Relaxed point defects in ZnTe (P63mc)

Each is one defect in a periodic cell, named by the atoms that it adds and removes. Nearby atoms may have rearranged, and its site needn't be the most stable one. Unless it was free, the lattice is the bulk crystal's, which may come from another functional.

One interstitial Ni atom (NiTe24Zn24, charge -4), loosely relaxed in r2SCAN+rVV10:
49
Lattice="8.5763 0 -7.0635 -4.2882 7.4273 -7.0635 4.2882 7.4273 7.0635" pbc="T T T"
Zn 2.181 8.628 -10.447
Te 6.405 8.575 -7.989
Te 4.259 4.851 -7.89
Te 2.147 8.47 -7.832
Zn 6.452 6.116 -7.094
Zn 4.232 9.814 -7.07
Zn 0.133 9.896 -7.079
Zn 8.468 9.888 -7.08
Zn 2.055 5.986 -6.973
Zn 5.567 2.734 -6.857
Zn 7.879 2.417 -6.545
Ni -3.348 8.208 -5.77
Te 8.516 9.918 -4.472
Te 6.412 13.657 -4.45
Te 4.339 2.396 -4.423
Te -2.271 6.14 -4.439
Te 6.483 6.171 -4.413
Te 0.15 9.925 -4.429
Te 4.344 9.905 -4.39
Te 2.189 6.136 -4.341
Te 8.65 2.543 -4.015
Zn -2 8.651 -3.648
Zn 4.394 4.834 -3.508
Zn -0.044 5.003 -3.507
Zn 2.243 8.653 -3.488
Zn 4.326 12.424 -3.46
Zn 8.452 12.382 -3.453
Zn 2.172 1.274 -3.423
Zn 6.436 8.617 -3.405
Zn 8.654 5.095 -3.287
Te 9.817 8.005 -1.313
Te -0.19 12.313 -0.967
Te -0.034 4.795 -0.892
Te 4.331 4.951 -0.88
Te 2.039 8.599 -0.871
Te 2.21 1.454 -0.793
Te 6.329 8.734 -0.813
Te 4.096 12.376 -0.808
Te 8.543 4.843 -0.707
Zn 2.079 6.067 -0.097
Zn 1.813 13.757 -0.071
Zn 6.448 6.241 -0.009
Zn 4.169 9.852 -0.008
Zn 11.876 7.312 0.246
Te 2.171 6.161 2.524
Te 6.439 6.226 2.671
Te 4.282 9.928 2.661
Zn 4.312 4.969 3.518
Zn 2.136 8.679 3.477

One interstitial Ni atom (NiTe24Zn24, charge -3, atomic moments summing to 0.6 μB), loosely relaxed in r2SCAN+rVV10:
49
Lattice="8.5763 0 -7.0635 -4.2882 7.4273 -7.0635 4.2882 7.4273 7.0635" pbc="T T T"
Zn 4.23 4.947 -10.505
Zn 2.208 8.623 -10.416
Te 4.275 4.839 -7.875
Te 6.382 8.606 -7.935
Te 2.108 8.488 -7.811
Zn 6.413 6.157 -7.056
Zn 0.038 9.875 -7.076
Zn 8.482 9.9 -7.071
Zn 2.071 5.991 -6.963
Zn 4.195 9.827 -7.042
Zn 5.539 2.696 -6.829
Zn 7.951 2.405 -6.635
Ni -3.324 8.202 -5.793
Te 8.536 9.923 -4.462
Te 4.391 2.417 -4.403
Te -2.22 6.166 -4.44
Te 6.487 6.187 -4.39
Te 0.071 9.901 -4.421
Te 4.321 9.909 -4.376
Te 6.457 13.651 -4.419
Te 2.187 6.145 -4.334
Te 8.641 2.567 -4.045
Zn 2.177 1.262 -3.53
Zn 4.388 4.864 -3.498
Zn -0.018 4.971 -3.497
Zn -2.061 8.65 -3.531
Zn 2.204 8.669 -3.499
Zn 4.32 12.416 -3.486
Zn 6.434 8.639 -3.415
Zn 8.647 5.111 -3.266
Te 9.86 8.015 -1.31
Te 2.123 1.427 -0.886
Te -0.086 4.811 -0.873
Te 4.297 4.932 -0.874
Te 2.032 8.591 -0.878
Te -0.16 12.339 -0.949
Te 6.362 8.726 -0.822
Te 4.13 12.376 -0.833
Te 8.557 4.853 -0.693
Zn 2.058 6.058 -0.083
Zn 4.19 9.835 -0.056
Zn 1.892 13.736 -0.096
Zn 6.436 6.228 -0.037
Zn 11.853 7.271 0.273
Te 2.164 6.155 2.536
Te 6.44 6.209 2.647
Te 4.298 9.933 2.612
Zn 4.307 4.964 3.519
Zn 2.167 8.679 3.452

One interstitial Ni atom (NiTe24Zn24, charge -1, atomic moments summing to 0.7 μB), relaxed in r2SCAN+rVV10:
49
Lattice="8.5763 0 -7.0635 -4.2882 7.4273 -7.0635 4.2882 7.4273 7.0635" pbc="T T T"
Ni 4.264 7.458 -11.874
Zn 2.254 8.632 -10.565
Zn 4.318 5.045 -10.532
Zn 6.41 8.652 -10.537
Te 4.257 4.968 -7.91
Te 2.155 8.645 -7.932
Te 6.39 8.624 -7.906
Zn 2.038 6.127 -7.091
Zn 6.486 6.126 -7.074
Zn 8.545 9.847 -7.051
Zn 0.031 9.903 -7.079
Zn 4.255 9.974 -7.091
Zn 8.543 1.669 -6.776
Zn -2.931 6.611 -6.771
Zn 7.131 14.017 -6.779
Te 4.391 2.473 -4.44
Te 2.179 6.177 -4.422
Te 6.475 6.23 -4.412
Te -0.018 9.876 -4.447
Te 4.282 9.913 -4.417
Te 8.593 9.975 -4.428
Te 8.623 2.615 -4.329
Te -2.029 6.161 -4.334
Te 6.35 13.55 -4.324
Zn 4.35 4.952 -3.54
Zn 2.138 8.661 -3.527
Zn 6.458 8.707 -3.527
Zn 0.161 4.869 -3.364
Zn 8.609 5.153 -3.341
Zn 4.148 12.301 -3.342
Te 2.219 1.283 -1.021
Te 10.603 8.7 -1.03
Te -0.034 12.252 -1.035
Te 4.284 4.95 -0.902
Te 2.118 8.627 -0.895
Te 6.4 8.652 -0.896
Te -0.033 4.738 -0.789
Te 8.731 5.036 -0.775
Te 4.091 12.446 -0.77
Zn 2.043 6.119 -0.077
Zn 6.488 6.128 -0.069
Zn 4.268 9.95 -0.075
Zn 8.521 9.916 0.001
Te 2.15 6.215 2.573
Te 6.452 6.185 2.581
Te 4.347 9.911 2.579
Zn 4.296 4.962 3.411
Zn 2.188 8.691 3.415
Zn 6.496 8.668 3.427

One interstitial Ni atom (NiTe24Zn24, charge +1, atomic moments summing to 0.9 μB), loosely relaxed in r2SCAN+rVV10:
49
Lattice="8.5763 0 -7.0635 -4.2882 7.4273 -7.0635 4.2882 7.4273 7.0635" pbc="T T T"
Zn 4.289 4.982 -10.488
Zn 2.15 8.675 -10.492
Zn 6.422 8.679 -10.491
Te 4.246 4.972 -7.862
Te 2.089 8.655 -7.858
Te 6.387 8.682 -7.857
Zn 2.078 6.176 -6.959
Zn 6.39 6.2 -6.957
Zn 4.232 9.902 -6.965
Zn 4.2 2.525 -6.926
Zn 8.577 2.493 -6.913
Zn -2.151 6.188 -6.915
Zn 8.553 9.82 -6.914
Zn 0.028 9.952 -6.899
Zn 6.349 13.59 -6.928
Te 4.301 2.492 -4.322
Te 8.573 2.498 -4.31
Te -2.137 6.207 -4.307
Te 2.141 6.201 -4.332
Te 6.444 6.209 -4.331
Te -0.003 9.909 -4.302
Te 4.286 9.932 -4.337
Te 8.574 9.935 -4.313
Te 6.427 13.634 -4.313
Zn 2.138 1.247 -3.519
Zn 4.301 4.975 -3.464
Zn 2.166 8.675 -3.45
Zn 6.422 8.681 -3.463
Zn 0.015 4.958 -3.428
Zn 8.593 4.984 -3.446
Zn 4.277 12.397 -3.443
Te 2.158 1.253 -0.868
Te 10.651 8.67 -0.859
Te -0.057 12.341 -0.863
Te -0.062 4.931 -0.796
Te 4.242 4.949 -0.825
Te 8.541 4.946 -0.814
Te 2.118 8.659 -0.82
Te 6.416 8.66 -0.824
Te 4.226 12.376 -0.81
Zn 2.092 6.178 0.058
Zn 6.392 6.185 0.068
Zn 4.267 9.894 0.064
Te 2.139 6.211 2.692
Te 6.437 6.201 2.694
Te 4.294 9.933 2.697
Zn 4.288 4.983 3.539
Zn 2.168 8.683 3.549
Ni 4.242 7.413 6.576

One interstitial Ni atom (NiTe24Zn24, charge +3, atomic moments summing to 0.9 μB), relaxed in r2SCAN+rVV10:
49
Lattice="8.5763 0 -7.0635 -4.2882 7.4273 -7.0635 4.2882 7.4273 7.0635" pbc="T T T"
Ni 4.299 7.434 -10.931
Te 4.291 4.931 -7.9
Te 2.147 8.667 -7.906
Te 6.429 8.681 -7.895
Zn 2.165 6.191 -7.008
Zn 6.43 6.209 -7.015
Zn 4.288 9.92 -7.003
Te 8.586 2.503 -4.455
Te 4.276 2.498 -4.408
Te -2.14 6.182 -4.449
Te 2.155 6.218 -4.391
Te 6.438 6.182 -4.397
Te 0.038 9.915 -4.407
Te 4.322 9.91 -4.39
Te 8.577 9.867 -4.407
Te 6.447 13.615 -4.446
Zn 2.135 1.234 -3.505
Zn 4.292 4.964 -3.472
Zn 6.43 8.637 -3.457
Zn 10.724 8.636 -3.503
Zn 2.168 8.677 -3.471
Zn -0.005 12.383 -3.493
Zn 6.329 1.287 -3.44
Zn 0.112 4.884 -3.422
Zn 8.582 5.056 -3.407
Zn -2.041 8.703 -3.425
Zn 8.574 12.241 -3.425
Zn 4.188 12.329 -3.421
Te 2.146 1.261 -0.883
Te 4.293 4.955 -0.86
Te 2.143 8.653 -0.86
Te 6.412 8.663 -0.85
Te 10.691 8.654 -0.881
Te 0.014 12.359 -0.876
Te -0.017 4.961 -0.841
Te 8.57 4.952 -0.827
Te 4.3 12.384 -0.834
Zn -0.02 2.463 -0.051
Zn 2.144 13.645 -0.059
Zn 4.29 2.499 0.03
Zn 2.158 6.183 0.027
Zn 6.432 6.199 0.045
Zn 10.754 6.181 -0.048
Zn 0.029 9.895 0.033
Zn 4.277 9.903 0.031
Zn 8.562 9.88 0.038
Te 2.158 6.173 2.653
Te 6.442 6.201 2.666
Te 4.276 9.904 2.656
